Relaxed surfaces of Nb3Ge2 (P4/mbm)

Miller indices refer to the conventional cell with roughly a = 6.9 Å, c = 3.6 Å. A slab's termination, or an adsorbate's site, needn't be the most stable one. Unless it was free, the lattice is the bulk crystal's, which may come from another functional.

A (211) slab (40 Ge and 60 Nb atoms), relaxed in r2SCAN+rVV10:
100
Lattice="9.8625 0 0 -4.7362 14.5301 0 0 0 26.3685" pbc="T T F"
Nb 0.359 0.17 7.795
Ge 3.116 2.947 8.129
Ge 6.824 6.659 8.105
Ge 5.696 10.193 8.141
Ge -0.449 13.906 8.095
Ge 7.949 1.492 8.31
Nb -0.461 6.154 8.448
Nb 2.159 13.494 8.407
Ge 0.722 8.691 8.505
Ge 4.491 12.358 8.452
Ge 1.96 5.111 8.603
Nb 7.586 4.114 8.706
Nb 4.653 5.207 8.7
Nb 0.285 11.364 8.683
Nb -2.681 12.536 8.698
Nb 0.339 2.878 8.796
Nb 2.89 10.235 8.766
Nb 5.294 1.723 9.083
Nb -2.006 8.983 9.11
Nb 2.564 0.823 9.671
Nb 5.168 8.088 9.697
Nb 2.272 7.131 10.384
Nb 4.859 14.394 10.389
Ge 6.919 0.262 10.62
Ge 5.753 3.812 10.588
Ge -0.389 7.51 10.641
Ge -1.562 11.088 10.573
Nb 0.213 4.876 10.816
Nb 7.19 6.134 10.848
Nb 2.779 12.145 10.796
Nb -0.07 13.372 10.832
Nb 3.03 3.713 10.885
Nb 5.564 10.978 10.89
Ge 3.402 9.516 11.118
Ge 0.851 2.264 11.172
Ge 4.49 5.974 11.185
Ge -2.795 13.234 11.207
Nb 7.977 2.626 11.261
Nb 0.663 9.881 11.251
Nb 5.11 1.666 12.011
Nb -2.193 8.935 12.007
Nb 2.29 0.717 12.82
Nb 4.849 7.979 12.801
Ge 8.312 4.663 12.861
Ge 2.134 8.289 12.922
Ge 1.015 11.921 12.861
Ge 9.432 1.021 12.952
Nb 5.606 4.511 13.196
Nb 2.758 5.721 13.184
Nb -0.089 6.931 13.172
Nb -1.678 11.773 13.213
Nb 5.321 12.986 13.184
Nb 2.458 14.199 13.156
Ge 3.382 3.153 13.447
Ge 5.947 10.422 13.417
Ge 7.066 6.78 13.508
Nb 3.226 10.725 13.549
Ge -0.235 14.052 13.508
Nb 0.667 3.464 13.567
Nb 7.71 2.507 14.361
Nb 0.406 9.776 14.357
Nb 4.854 1.561 15.118
Nb -2.461 8.817 15.107
Ge 1.027 5.468 15.184
Ge 4.665 9.178 15.196
Ge 3.575 12.738 15.161
Ge 2.114 1.926 15.25
Nb -0.048 0.464 15.479
Nb -1.674 5.309 15.521
Nb 2.486 7.73 15.484
Nb 0.85 12.601 15.537
Nb 5.303 6.566 15.552
Nb -1.999 13.827 15.573
Ge 5.905 3.932 15.728
Ge -1.403 11.18 15.748
Ge 7.078 0.355 15.795
Ge -0.237 7.631 15.781
Nb 3.244 4.312 15.984
Nb 5.784 11.578 15.98
Nb 0.348 3.355 16.672
Nb 2.952 10.619 16.697
Nb 7.523 2.46 17.258
Nb 0.222 9.719 17.285
Nb 2.627 1.208 17.602
Nb 5.177 8.565 17.572
Nb 5.231 0.079 17.685
Nb 0.863 6.235 17.668
Nb -2.07 7.329 17.663
Nb 3.461 13.436 17.67
Ge 3.556 6.331 17.765
Ge 4.794 2.751 17.863
Nb 5.977 5.288 17.921
Ge -3.711 13.614 17.917
Nb -1.379 12.478 17.962
Ge -2.433 9.95 18.058
Ge -0.179 1.25 18.228
Ge 2.4 8.496 18.239
Ge -1.308 4.784 18.263
Ge 1.229 12.067 18.274
Nb 5.157 11.273 18.574

A (310) slab (20 Ge and 30 Nb atoms), relaxed in r2SCAN+rVV10:
50
Lattice="3.5552 0 0 0 21.6127 0 0 0 24.4413" pbc="T T F"
Ge 0 19.305 7.408
Ge 0 6.912 7.612
Ge 0 1.603 7.702
Nb 1.778 13.024 7.687
Nb 1.778 8.904 7.866
Ge 0 10.893 8.03
Nb 0 15.152 7.972
Nb 0 4.281 8.052
Nb 1.778 21.066 8.375
Nb 1.778 17.643 8.493
Nb 1.778 6.004 9.504
Ge 0 13.049 9.584
Nb 1.778 2.52 9.745
Nb 0 8.657 9.914
Ge 0 0.505 10.058
Ge 0 16.742 10.12
Nb 0 19.413 10.156
Nb 1.778 11.215 10.336
Nb 1.778 14.747 10.529
Ge 0 4.238 10.617
Ge 0 6.548 11.586
Nb 1.778 21.243 11.824
Ge 0 10.305 12.027
Nb 1.778 17.663 12.002
Nb 0 2.161 12.221
Nb 0 12.968 12.221
Nb 1.778 8.273 12.44
Ge 0 15.63 12.414
Nb 1.778 4.692 12.618
Ge 0 19.387 12.855
Ge 0 0.085 13.824
Nb 1.778 11.188 13.912
Nb 1.778 14.72 14.106
Nb 0 6.522 14.285
Ge 0 9.193 14.321
Ge 0 3.817 14.383
Nb 0 17.278 14.528
Nb 1.778 1.803 14.696
Ge 0 12.887 14.857
Nb 1.778 19.931 14.938
Nb 1.778 8.292 15.948
Nb 1.778 4.869 16.066
Nb 0 0.041 16.389
Ge 0 15.042 16.412
Nb 0 10.783 16.47
Nb 1.778 17.032 16.576
Ge 0 2.719 16.74
Nb 1.778 12.911 16.754
Ge 0 19.023 16.829
Ge 0 6.63 17.034

A (221) slab (24 Ge and 36 Nb atoms), relaxed in r2SCAN+rVV10:
60
Lattice="9.6655 0 0 4.8327 8.5973 0 0 0 26.7708" pbc="T T F"
Ge 7.179 3.58 7.261
Nb 5.58 5.615 7.821
Ge 13.312 7.377 8.171
Nb 7.229 1.176 8.279
Ge 10.785 7.357 8.28
Nb 4.816 3.261 8.551
Nb 9.55 3.346 8.559
Ge 2.321 2.316 8.85
Nb 12.092 4.959 8.94
Ge 7.317 6.829 9.276
Nb 0.705 0.21 9.511
Nb 4.139 0.274 9.544
Nb 7.33 4.238 10.011
Ge 8.54 1.812 10.429
Nb 4.822 6.067 10.368
Nb 9.673 6.085 10.364
Ge 5.992 1.85 10.451
Nb 12.096 8.011 10.725
Ge 2.409 1.134 11.367
Nb 4.045 3.271 11.427
Nb 10.462 3.271 11.381
Ge 12.073 5.472 11.394
Nb 7.254 7.14 12.005
Nb 9.682 0.42 12.35
Nb 4.817 0.429 12.358
Ge 5.997 4.745 12.391
Ge 8.527 4.747 12.399
Nb 7.265 2.359 12.784
Ge 12.088 8.4 13.299
Nb 4.069 6.207 13.384
Nb 10.429 6.225 13.386
Ge 2.41 4.032 13.472
Nb 2.4 1.476 13.987
Nb 4.849 3.406 14.413
Nb 9.649 3.416 14.421
Ge 5.971 7.685 14.372
Ge 8.501 7.687 14.379
Nb 7.245 5.292 14.766
Nb 5.62 0.564 15.343
Nb 8.869 0.564 15.39
Ge 7.257 2.701 15.404
Ge 12.091 6.96 15.377
Nb 12.067 4.422 16.045
Ge 3.673 1.985 16.32
Ge 10.791 2.023 16.342
Nb 4.826 6.347 16.407
Nb 9.676 6.365 16.402
Nb 7.168 8.195 16.76
Nb 5.527 3.561 17.226
Nb 8.96 3.625 17.26
Ge 7.181 5.603 17.494
Nb 12.072 7.473 17.83
Ge 7.344 1.519 17.921
Nb 9.781 0.49 18.211
Nb 4.849 0.574 18.219
Nb 2.437 2.659 18.492
Ge 3.713 5.076 18.491
Ge 10.852 5.055 18.6
Nb 8.918 6.817 18.95
Ge 2.487 0.255 19.51

A (111) slab (16 Ge and 24 Nb atoms), relaxed in r2SCAN+rVV10:
40
Lattice="7.7039 0 0 1.6406 7.5272 0 0 0 26.235" pbc="T T F"
Ge 5.296 2.679 7.39
Nb 4.14 0.437 8.036
Ge 3.761 6.2 7.965
Nb 5.946 4.834 8.83
Nb 1.386 1.048 9.02
Ge 8.324 3.605 9.003
Nb 3.371 3.686 8.974
Nb 9.024 6.274 9.023
Nb 6.326 1.97 9.775
Ge 6.844 6.973 10.207
Ge 3.645 1.469 10.325
Nb 4.19 6.52 10.712
Ge 2.137 4.81 11.012
Nb 1.588 2.279 11.693
Nb 4.441 3.592 11.666
Nb 7.232 4.828 11.68
Nb 9.09 7.309 11.674
Ge 6.672 2.265 12.339
Nb 4.645 0.612 12.659
Ge 1.982 0.116 13.122
Ge 5.223 5.687 13.113
Nb 2.559 5.191 13.576
Ge 8.236 3.538 13.896
Nb 5.616 3.525 14.542
Nb 7.677 0.975 14.555
Nb 2.764 2.212 14.569
Nb 7.459 6.021 14.561
Ge 5.068 0.993 15.223
Nb 4.655 6.81 15.523
Ge 3.559 4.335 15.91
Ge 2.001 6.357 16.028
Nb 0.879 3.834 16.46
Ge 6.584 2.198 17.232
Nb 5.819 4.755 17.215
Nb 7.526 7.056 17.212
Nb 3.834 2.117 17.261
Nb 1.259 0.969 17.405
Nb 3.065 5.367 18.199
Ge 5.085 7.13 18.27
Ge 1.909 3.124 18.845

A (211) slab (20 Ge and 30 Nb atoms), relaxed in r2SCAN+rVV10 with the first 17 atoms held:
50
Lattice="7.7039 0 0 -3.2813 9.3006 0 0 0 25.601" pbc="T T F"
Nb 2.782 6.417 11.258
Nb 4.626 4.046 12.025
Ge -1.087 8.436 12.11
Ge 5.226 1.385 12.179
Nb -0.25 2.837 12.417
Nb -0.046 5.931 12.432
Nb 3.969 9.043 12.401
Ge 1.979 4.288 12.655
Ge 5.011 6.538 12.724
Nb 2.578 1.627 12.808
Nb 1.141 8.557 13.576
Nb 2.986 6.185 14.343
Ge 0.553 1.274 14.428
Ge 3.585 3.524 14.497
Nb 5.61 1.882 14.719
Nb 5.814 4.976 14.734
Nb -1.687 8.07 14.75
Ge 5.209 6.357 7.329
Ge 2.252 4.082 7.377
Nb -2.873 8.944 7.676
Ge 2.05 9.227 7.738
Ge 0.558 2.286 7.836
Nb -0.396 4.809 7.935
Nb -0.336 7.929 7.92
Nb 3.137 1.445 8.01
Nb 2.685 6.549 8.345
Nb 4.417 4.322 8.927
Nb 6.28 1.905 9.632
Ge 0.551 6.296 9.821
Ge 3.53 8.573 9.871
Nb 1.39 0.724 10.066
Nb 1.559 3.76 10.112
Nb -2.108 6.887 10.074
Ge 3.653 2.18 10.359
Ge -1.065 4.384 10.417
Nb 0.946 8.778 10.493
Ge 0.401 6.396 14.967
Ge 3.367 8.678 15.038
Nb 0.934 3.744 15.213
Nb 2.755 1.407 15.953
Nb 1.233 8.397 16.511
Nb -0.076 0.922 16.919
Nb 3.955 4.183 16.855
Nb 4.244 7.042 16.918
Ge -1.161 3.403 17.083
Nb -0.844 5.974 17.163
Ge 1.889 5.836 17.315
Ge 4.935 1.537 17.499
Ge -1.313 8.577 17.493
Nb 1.365 3.267 17.817

A (100) slab (16 Ge and 24 Nb atoms), relaxed in r2SCAN+rVV10:
40
Lattice="3.5552 0 0 0 13.6691 0 0 0 28.4491" pbc="T T F"
Nb 0 0.135 7.648
Ge 0 11.21 8
Ge 0 4.189 8.148
Nb 1.778 2.279 8.776
Nb 1.778 9.406 8.87
Nb 1.778 12.618 9.532
Nb 1.778 5.568 9.649
Ge 0 7.631 9.607
Ge 0 0.951 10.071
Nb 0 3.462 10.825
Nb 0 10.256 10.759
Ge 0 5.988 11.634
Ge 0 12.734 11.71
Nb 1.778 7.972 11.947
Nb 1.778 1.108 12.085
Nb 1.778 4.613 13.044
Nb 1.778 11.399 13.101
Ge 0 2.542 13.341
Ge 0 9.343 13.288
Nb 0 6.84 14.189
Nb 0 13.663 14.26
Ge 0 4.292 15.108
Ge 0 11.16 15.161
Nb 1.778 9.105 15.348
Nb 1.778 2.221 15.405
Nb 1.778 5.726 16.365
Nb 1.778 12.532 16.502
Ge 0 7.77 16.739
Ge 0 0.847 16.815
Nb 0 3.373 17.624
Nb 0 10.248 17.69
Ge 0 5.883 18.378
Nb 1.778 1.267 18.8
Ge 0 12.873 18.842
Nb 1.778 7.885 18.917
Nb 1.778 11.098 19.58
Nb 1.778 4.556 19.673
Ge 0 2.646 20.301
Ge 0 9.294 20.449
Nb 0 6.699 20.801

A (201) slab (20 Ge and 30 Nb atoms), relaxed in r2SCAN+rVV10:
50
Lattice="6.8345 0 0 0 9.8625 0 0 0 25.94" pbc="T T F"
Ge 4.341 3.15 7.242
Ge 5.911 8.081 7.242
Nb 4.554 0.368 7.9
Nb 5.697 5.299 7.9
Nb 6.787 2.721 8.236
Nb 3.465 7.652 8.236
Ge 2.457 1.92 8.344
Ge 0.961 6.851 8.344
Nb 2.204 4.574 8.559
Nb 1.213 9.505 8.559
Ge 5.996 0.821 9.889
Ge 4.255 5.752 9.889
Nb 4.516 3.001 10.137
Nb 5.736 7.932 10.137
Nb 3.425 0.22 10.462
Nb 6.827 5.151 10.462
Nb 1.2 2.277 10.886
Nb 2.217 7.208 10.886
Ge 2.504 4.503 11.177
Ge 0.913 9.434 11.177
Ge 5.944 3.379 12.307
Ge 4.308 8.31 12.307
Nb 5.686 0.663 12.58
Nb 4.566 5.594 12.58
Nb 3.417 2.758 12.97
Nb 0 7.689 12.97
Nb 1.149 4.853 13.36
Nb 2.268 9.784 13.36
Ge 0.89 2.137 13.633
Ge 2.527 7.069 13.633
Ge 4.33 1.014 14.763
Ge 5.922 5.945 14.763
Nb 5.635 3.24 15.054
Nb 4.617 8.171 15.054
Nb 0.008 0.365 15.478
Nb 3.409 5.297 15.478
Nb 2.319 2.515 15.803
Nb 1.099 7.447 15.803
Ge 0.838 4.696 16.051
Ge 2.579 9.627 16.051
Nb 4.63 0.942 17.381
Nb 5.622 5.874 17.381
Ge 4.378 3.596 17.596
Ge 5.874 8.527 17.596
Nb 0.048 2.795 17.704
Nb 3.369 7.727 17.704
Nb 1.137 0.217 18.04
Nb 2.28 5.148 18.04
Ge 2.494 2.366 18.698
Ge 0.923 7.298 18.698

A (111) slab (16 Ge and 24 Nb atoms), relaxed in r2SCAN+rVV10 with the first 16 atoms held:
40
Lattice="7.7039 0 0 1.6406 7.5272 0 0 0 25.7704" pbc="T T F"
Nb 4.219 0.296 10.718
Ge 3.835 6.192 11.012
Nb 1.391 1.12 11.686
Nb 3.235 3.613 11.686
Nb 6.063 4.884 11.686
Nb 8.891 6.155 11.686
Ge 8.292 3.576 12.359
Nb 6.267 1.945 12.653
Ge 3.62 1.457 13.118
Ge 6.866 6.99 13.118
Nb 4.219 6.501 13.582
Ge 2.194 4.87 13.876
Nb 1.595 2.291 14.549
Nb 4.423 3.563 14.549
Nb 7.251 4.834 14.549
Nb 9.095 7.326 14.549
Ge 0.836 2.162 7.348
Ge 6.963 4.119 7.348
Nb 5.962 1.7 8.037
Ge 5.468 7.507 7.983
Nb 1.271 0.072 8.944
Nb 3.001 2.376 8.897
Nb 5.014 4.99 8.944
Nb 7.633 6.19 8.897
Ge 2.281 4.94 9.014
Nb 7.98 3.325 9.82
Ge 6.866 0.784 10.28
Ge 5.26 2.778 10.28
Ge 6.711 2.303 15.217
Nb 4.639 0.634 15.521
Ge 1.973 0.117 15.953
Ge 5.207 5.666 15.953
Nb 2.552 5.159 16.431
Nb 7.557 0.862 17.219
Nb 2.894 2.223 17.243
Nb 5.483 3.437 17.219
Nb 7.46 6.118 17.243
Ge 8.26 3.551 17.293
Nb 4.701 6.89 18.161
Ge 5.1 1.005 18.275
